Relaxed crystal structures

Hf3Te4S (P-3m1), relaxed in r2SCAN+rVV10:
{"group": "P-3m1", "cell": {"a": 3.859, "c": 16.646}, "sites": [["S", "1a", 0, 0, 0], ["Hf", "2d", "1/3", "2/3", 0.0801], ["Te", "2d", "2/3", "1/3", 0.1898], ["Te", "2d", "1/3", "2/3", 0.3921], ["Hf", "1b", 0, 0, 0.5]]}

ThNTe2 (Cmcm), relaxed in r2SCAN+rVV10:
{"group": "Cmcm", "cell": {"a": 4.266, "b": 22.618, "c": 4.338}, "sites": [["Th", "4c", 0, 0.2029, 0.25], ["N", "4c", 0, 0.7504, 0.25], ["Te", "4c", 0, 0.5811, 0.25], ["Te", "4c", 0, 0.9188, 0.25]]}

Th6O3N3Te8 (Amm2), relaxed in r2SCAN+rVV10:
{"group": "Amm2", "cell": {"a": 4.217, "b": 4.222, "c": 52.831}, "sites": [["N", "2a", 0, 0, 0], ["O", "2b", 0.5, 0, 0.5], ["Th", "2a", 0, 0, 0.5222], ["Te", "2b", 0.5, 0, 0.053], ["Te", "2a", 0, 0, 0.5918], ["Th", "2b", 0.5, 0, 0.1185], ["N", "2a", 0, 0, 0.1442], ["O", "2b", 0.5, 0, 0.6438], ["Th", "2a", 0, 0, 0.6625], ["Te", "2a", 0, 0, 0.2156], ["Te", "2b", 0.5, 0, 0.7146], ["Th", "2b", 0.5, 0, 0.9778], ["Te", "2a", 0, 0, 0.447], ["Te", "2b", 0.5, 0, 0.9082], ["Th", "2a", 0, 0, 0.3815], ["N", "2a", 0, 0, 0.8558], ["O", "2b", 0.5, 0, 0.3562], ["Th", "2b", 0.5, 0, 0.8375], ["Te", "2a", 0, 0, 0.7843], ["Te", "2b", 0.5, 0, 0.2855]]}

Th6O3N3Te8 (P-4m2), no spin, relaxed in r2SCAN+rVV10:
{"group": "P-4m2", "cell": {"a": 4.203, "c": 27.231}, "sites": [["N", "1a", 0, 0, 0], ["O", "1b", 0.5, 0.5, 0], ["Th", "2g", 0, 0.5, 0.0432], ["Te", "2g", 0, 0.5, 0.8964], ["Te", "2g", 0, 0.5, 0.1802], ["Th", "2g", 0, 0.5, 0.7694], ["N", "2e", 0, 0, 0.2813], ["O", "2f", 0.5, 0.5, 0.2815], ["Th", "2g", 0, 0.5, 0.3157], ["Te", "2g", 0, 0.5, 0.5898], ["Te", "2g", 0, 0.5, 0.4342]]}

Y3Th3O4Te10 (Amm2), relaxed in r2SCAN+rVV10:
{"group": "Amm2", "cell": {"a": 4.188, "b": 4.203, "c": 56.067}, "sites": [["Te", "2a", 0, 0, 0.5181], ["Th", "2b", 0.5, 0, 0.0473], ["O", "2a", 0, 0, 0.0669], ["O", "2b", 0.5, 0, 0.5669], ["Y", "2a", 0, 0, 0.5877], ["Te", "2b", 0.5, 0, 0.1149], ["Te", "2a", 0, 0, 0.655], ["Y", "2b", 0.5, 0, 0.1716], ["Te", "2a", 0, 0, 0.2172], ["Te", "2b", 0.5, 0, 0.7172], ["Te", "2b", 0.5, 0, 0.9826], ["Th", "2a", 0, 0, 0.4571], ["O", "2a", 0, 0, 0.9343], ["O", "2b", 0.5, 0, 0.4344], ["Th", "2b", 0.5, 0, 0.9125], ["Te", "2a", 0, 0, 0.3866], ["Te", "2b", 0.5, 0, 0.8474], ["Y", "2a", 0, 0, 0.3297], ["Te", "2a", 0, 0, 0.7842], ["Te", "2b", 0.5, 0, 0.2842]]}

Y3Th3O4Te10 (Amm2), no spin, relaxed in r2SCAN+rVV10:
{"group": "Amm2", "cell": {"a": 4.186, "b": 4.199, "c": 56.177}, "sites": [["Te", "2a", 0, 0, 0.5181], ["Y", "2b", 0.5, 0, 0.045], ["O", "2a", 0, 0, 0.0662], ["O", "2b", 0.5, 0, 0.5662], ["Th", "2a", 0, 0, 0.5855], ["Te", "2b", 0.5, 0, 0.1148], ["Te", "2a", 0, 0, 0.654], ["Y", "2b", 0.5, 0, 0.1711], ["Te", "2a", 0, 0, 0.2169], ["Te", "2b", 0.5, 0, 0.7168], ["Te", "2b", 0.5, 0, 0.9818], ["Th", "2a", 0, 0, 0.4566], ["O", "2a", 0, 0, 0.9337], ["O", "2b", 0.5, 0, 0.4338], ["Th", "2b", 0.5, 0, 0.912], ["Te", "2a", 0, 0, 0.3861], ["Te", "2b", 0.5, 0, 0.847], ["Y", "2a", 0, 0, 0.3293], ["Te", "2a", 0, 0, 0.7839], ["Te", "2b", 0.5, 0, 0.2839]]}

Zr3Te4S (R-3m), relaxed in r2SCAN+rVV10:
{"group": "R-3m", "cell": {"a": 3.883, "c": 49.671}, "sites": [["S", "3a", 0, 0, 0], ["Zr", "6c", 0, 0, 0.3608], ["Te", "6c", 0, 0, 0.2685], ["Te", "6c", 0, 0, 0.13], ["Zr", "3b", 0, 0, 0.5]]}

Zr3Te4S (R-3m), relaxed in r2SCAN:
{"group": "R-3m", "cell": {"a": 3.906, "c": 51.215}, "sites": [["S", "3a", 0, 0, 0], ["Zr", "6c", 0, 0, 0.36], ["Te", "6c", 0, 0, 0.2705], ["Te", "6c", 0, 0, 0.1312], ["Zr", "3b", 0, 0, 0.5]]}

HfZr2Te3S2 (R-3m), relaxed in r2SCAN:
{"group": "R-3m", "cell": {"a": 3.829, "c": 100.682}, "sites": [["Hf", "3a", 0, 0, 0], ["S", "6c", 0, 0, 0.3199], ["Te", "6c", 0, 0, 0.3814], ["Zr", "6c", 0, 0, 0.0669], ["S", "6c", 0, 0, 0.2527], ["Zr", "6c", 0, 0, 0.4276], ["Te", "6c", 0, 0, 0.1131], ["Te", "6c", 0, 0, 0.1847], ["Hf", "3b", 0, 0, 0.5]]}

Zr3Te3S2 (R-3m), relaxed in r2SCAN:
{"group": "R-3m", "cell": {"a": 3.838, "c": 100.273}, "sites": [["Zr", "3a", 0, 0, 0], ["S", "6c", 0, 0, 0.3197], ["Te", "6c", 0, 0, 0.3812], ["Zr", "6c", 0, 0, 0.0667], ["S", "6c", 0, 0, 0.2529], ["Zr", "6c", 0, 0, 0.4275], ["Te", "6c", 0, 0, 0.113], ["Te", "6c", 0, 0, 0.1851], ["Zr", "3b", 0, 0, 0.5]]}

Hf3Zr3Te6S4 (R-3m), no spin, relaxed in r2SCAN+rVV10:
{"group": "R-3m", "cell": {"a": 3.819, "c": 96.993}, "sites": [["Zr", "3a", 0, 0, 0], ["S", "6c", 0, 0, 0.3185], ["Zr", "6c", 0, 0, 0.3628], ["Te", "6c", 0, 0, 0.0486], ["Te", "6c", 0, 0, 0.2508], ["Hf", "6c", 0, 0, 0.4346], ["Te", "6c", 0, 0, 0.1199], ["S", "6c", 0, 0, 0.1806], ["Hf", "3b", 0, 0, 0.5]]}

HfZr2Te3S2 (R-3m), no spin, relaxed in r2SCAN+rVV10:
{"group": "R-3m", "cell": {"a": 3.808, "c": 97.45}, "sites": [["Hf", "3a", 0, 0, 0], ["S", "6c", 0, 0, 0.3194], ["Te", "6c", 0, 0, 0.3802], ["Zr", "6c", 0, 0, 0.0663], ["S", "6c", 0, 0, 0.2529], ["Zr", "6c", 0, 0, 0.428], ["Te", "6c", 0, 0, 0.1141], ["Te", "6c", 0, 0, 0.1853], ["Hf", "3b", 0, 0, 0.5]]}

Zr3Te3SeS (R-3m), relaxed in r2SCAN:
{"group": "R-3m", "cell": {"a": 3.865, "c": 100.952}, "sites": [["Zr", "3a", 0, 0, 0], ["Se", "6c", 0, 0, 0.3181], ["Te", "6c", 0, 0, 0.3826], ["Zr", "6c", 0, 0, 0.0679], ["S", "6c", 0, 0, 0.2519], ["Zr", "6c", 0, 0, 0.4284], ["Te", "6c", 0, 0, 0.1136], ["Te", "6c", 0, 0, 0.1848], ["Zr", "3b", 0, 0, 0.5]]}

Zr3Te3SeS (R-3m), relaxed in r2SCAN+rVV10:
{"group": "R-3m", "cell": {"a": 3.842, "c": 97.936}, "sites": [["Zr", "3a", 0, 0, 0], ["Se", "6c", 0, 0, 0.3175], ["Te", "6c", 0, 0, 0.3816], ["Zr", "6c", 0, 0, 0.0674], ["S", "6c", 0, 0, 0.2519], ["Zr", "6c", 0, 0, 0.4288], ["Te", "6c", 0, 0, 0.1146], ["Te", "6c", 0, 0, 0.1854], ["Zr", "3b", 0, 0, 0.5]]}
